Relaxed point defects in GaMn2O6 (Pbcn)

Each is one defect in a periodic cell, named by the atoms that it adds and removes. Nearby atoms may have rearranged, and its site needn't be the most stable one. Unless it was free, the lattice is the bulk crystal's, which may come from another functional.

One O vacancy (Ga16Mn32O95, net moment 82 μB), relaxed in r2SCAN:
143
Lattice="12.8133 0 0 -12.8133 -10.8647 0 -12.8133 -16.297 -9.6281" pbc="T T T"
O -22.427 -25.037 -9.276
O -13.98 -25.044 -9.262
O -18.043 -22.326 -9.274
O -14.026 -19.608 -9.271
O -5.229 -16.872 -9.285
O -9.569 -22.332 -9.246
O -9.625 -19.609 -9.241
O -9.601 -16.888 -9.245
O -18.198 -25.132 -9.141
O -13.823 -22.427 -9.105
O -5.408 -19.71 -9.14
O -13.849 -16.989 -9.147
Mn -10.672 -23.641 -8.466
Mn -14.991 -18.241 -8.463
Mn -14.957 -23.689 -8.428
Ga -19.23 -23.549 -8.419
Mn -17.083 -20.968 -8.433
Mn -8.554 -20.934 -8.406
Ga -12.792 -20.818 -8.431
Mn -10.661 -18.219 -8.391
Ga -6.405 -18.117 -8.43
Mn -8.544 -15.521 -8.425
Mn -4.245 -15.533 -8.44
Ga 0.014 -15.435 -8.373
O -11.811 -22.423 -7.711
O -7.406 -19.692 -7.705
O -7.384 -14.274 -7.719
O -16.037 -22.354 -7.596
O -20.388 -22.286 -7.56
O -16.023 -19.64 -7.6
O -11.626 -19.579 -7.558
O -11.779 -16.973 -7.631
O -7.59 -16.874 -7.576
O -3.231 -16.918 -7.606
O -11.563 -14.151 -7.581
O -3.153 -14.225 -7.595
O -18.034 -21.164 -6.856
O -14.034 -18.491 -6.902
O -5.209 -15.723 -6.87
O -1.174 -13.018 -6.865
O -9.562 -12.92 -6.897
O -9.58 -21.104 -6.827
O -9.613 -18.4 -6.834
O -9.567 -15.653 -6.831
O -13.816 -21.059 -6.732
O -5.394 -18.332 -6.744
O -5.389 -12.905 -6.735
O -13.655 -15.602 -6.645
Ga -12.927 -17.287 -6.067
Mn -10.466 -14.204 -6.099
Ga -19.202 -19.895 -6.021
Mn -14.985 -19.825 -6.037
Mn -10.659 -19.772 -5.998
Mn -8.542 -17.072 -5.992
Mn -4.251 -17.088 -6.036
Ga -6.393 -14.481 -6.022
Mn -2.119 -14.392 -6.025
Ga 0.014 -11.778 -6.019
Mn -4.248 -11.663 -6.03
Mn -8.515 -11.59 -5.975
O -7.414 -18.322 -5.294
O -7.395 -12.876 -5.302
O 1.002 -10.172 -5.305
O -15.992 -18.418 -5.196
O -11.628 -18.38 -5.181
O -7.58 -15.712 -5.16
O -3.2 -15.716 -5.19
O -11.611 -13.067 -5.202
O -3.172 -12.996 -5.195
O -3.211 -10.282 -5.188
O -7.58 -10.257 -5.145
O -9.616 -16.869 -4.454
O -5.225 -16.883 -4.472
O -1.149 -14.164 -4.451
O -5.213 -11.453 -4.457
O -1.178 -8.723 -4.476
O -9.636 -14.203 -4.444
O -9.597 -11.471 -4.433
O 3.175 -8.734 -4.423
O -13.753 -16.951 -4.336
O -5.39 -14.272 -4.334
O -0.986 -11.568 -4.32
O -5.39 -8.835 -4.328
Mn -8.545 -15.52 -3.59
Mn -4.256 -15.531 -3.633
Mn -10.672 -12.823 -3.591
Mn -2.156 -12.81 -3.618
Ga -6.408 -12.689 -3.606
Mn -8.57 -10.075 -3.577
Mn -4.251 -10.092 -3.629
Ga 0 -9.966 -3.613
Mn -2.149 -7.382 -3.615
Mn 2.145 -7.345 -3.6
Ga 6.409 -7.256 -3.608
Ga -13.005 -15.377 -3.411
O -7.406 -14.268 -2.894
O 0.986 -11.578 -2.903
O -7.421 -8.833 -2.887
O 0.991 -6.063 -2.923
O -11.639 -14.202 -2.781
O -3.196 -14.196 -2.797
O -3.215 -11.475 -2.787
O -7.604 -11.443 -2.758
O -3.165 -8.759 -2.789
O 1.177 -8.713 -2.766
O -3.248 -6.068 -2.797
O 5.216 -6.017 -2.763
O -5.216 -10.28 -2.061
O 7.592 -4.862 -2.058
O -9.648 -12.978 -2.031
O -1.198 -13.029 -2.048
O -9.61 -10.261 -2.029
O -1.173 -7.566 -2.046
O 3.172 -7.531 -2.032
O 3.22 -4.83 -2.023
O -5.408 -12.892 -1.921
O -0.985 -10.179 -1.917
O -5.415 -7.469 -1.915
O -1.119 -4.811 -1.859
Ga -12.84 -11.775 -1.19
Mn -8.57 -11.652 -1.191
Mn -4.262 -11.644 -1.224
Ga -6.405 -9.048 -1.207
Mn -2.131 -8.931 -1.208
Mn 2.146 -8.928 -1.197
Ga -0.012 -6.283 -1.172
Mn -4.263 -6.225 -1.22
Mn 4.255 -6.205 -1.188
Ga 6.409 -3.614 -1.209
Mn -2.2 -3.507 -1.198
Mn 2.137 -3.513 -1.166
O 1.005 -10.18 -0.478
O -7.416 -7.465 -0.487
O 5.389 -2.032 -0.488
O -7.592 -10.289 -0.363
O -3.217 -10.267 -0.385
O -3.183 -7.56 -0.372
O 1.176 -7.559 -0.367
O -3.244 -4.844 -0.366
O 1.029 -4.759 -0.442
O 5.222 -4.849 -0.351
O 9.593 -2.116 -0.377
O 1.178 -2.132 -0.335
